Relaxed structures: I4/mmm Ba3In2O6(001) on Fm-3m NaBr(100)

1 cell of Ba3In2O6(001) on 1 of NaBr(100), with [100] along [011]; the film is strained by −0.7% and −0.7% in the plane and +0.6% along its normal. The learned potential PET-MAD placed the film on the substrate, for up to three pairs of terminations. DFT then relaxed up to 6 Å on each side of the interface, with the rest of the substrate held and the rest of the film rigid, and the same atoms of each slab alone.

The interface (9 Ba, 7 Br, 6 In, 7 Na and 18 O atoms), relaxed in r2SCAN+rVV10:
47
Lattice="4.165 0 0 0 4.165 0 0 0 64" pbc="T T F"
Br 2.084 2.077 6.648
Na 0.003 4.162 6.777
Na 2.091 2.085 9.639
Br 0 4.162 9.676
Na 0 0 12.608
Br 2.083 2.083 12.608
Br 0 0 15.553
Na 2.083 2.083 15.553
Na 0 0 18.499
Br 2.083 2.083 18.499
Na 2.079 2.085 21.397
Br 0.001 0.005 21.494
Br 2.088 2.095 24.285
Na 0.008 0.011 24.692
O 0.01 0.018 27.062
Ba 2.103 2.095 27.449
In 0.018 0.017 29.135
O 2.099 0.015 29.562
O 0.02 2.099 29.56
Ba 2.1 2.106 31.383
O 2.1 0.024 33.2
O 0.021 2.106 33.198
In 0.018 0.024 33.604
Ba 2.1 2.106 35.356
O 0.018 0.024 35.692
O 2.1 2.106 37.915
Ba 0.018 0.024 38.251
In 2.1 2.106 40.003
O 2.102 0.023 40.408
O 0.018 2.107 40.408
Ba 0.019 0.024 42.222
O 2.103 0.024 44.035
O 0.017 2.107 44.037
In 2.1 2.106 44.441
Ba 0.018 0.024 46.193
O 2.1 2.106 46.529
O 0.018 0.023 48.752
Ba 2.101 2.106 49.088
In 0.018 0.023 50.84
O 2.1 0.025 51.244
O 0.02 2.106 51.245
Ba 2.101 2.105 53.065
O 2.101 0.023 54.88
O 0.017 2.107 54.882
In 0.019 0.025 55.289
Ba 2.103 2.104 57.037
O 0.015 0.029 57.352

The strained slab of I4/mmm Ba3In2O6(001) alone (9 Ba, 6 In and 18 O atoms), relaxed in r2SCAN+rVV10:
33
Lattice="4.165 0 0 0 4.165 0 0 0 44.8" pbc="T T F"
O 4.128 0.032 7.286
Ba 2.142 2.106 7.603
In 0.027 0.025 9.342
O 2.105 0.025 9.749
O 0.022 2.108 9.745
Ba 2.104 2.107 11.565
O 2.1 0.024 13.377
O 0.021 2.106 13.376
In 0.018 0.024 13.781
Ba 2.1 2.106 15.533
O 0.018 0.024 15.869
O 2.1 2.106 18.092
Ba 0.018 0.024 18.428
In 2.1 2.106 20.18
O 2.102 0.023 20.585
O 0.018 2.107 20.585
Ba 0.019 0.024 22.399
O 2.103 0.024 24.212
O 0.017 2.107 24.214
In 2.1 2.106 24.618
Ba 0.018 0.024 26.37
O 2.1 2.106 26.706
O 0.018 0.023 28.929
Ba 2.101 2.106 29.265
In 0.018 0.023 31.017
O 2.1 0.025 31.421
O 0.02 2.106 31.422
Ba 2.101 2.105 33.242
O 2.101 0.023 35.057
O 0.017 2.107 35.059
In 0.019 0.025 35.466
Ba 2.103 2.104 37.214
O 0.015 0.029 37.529
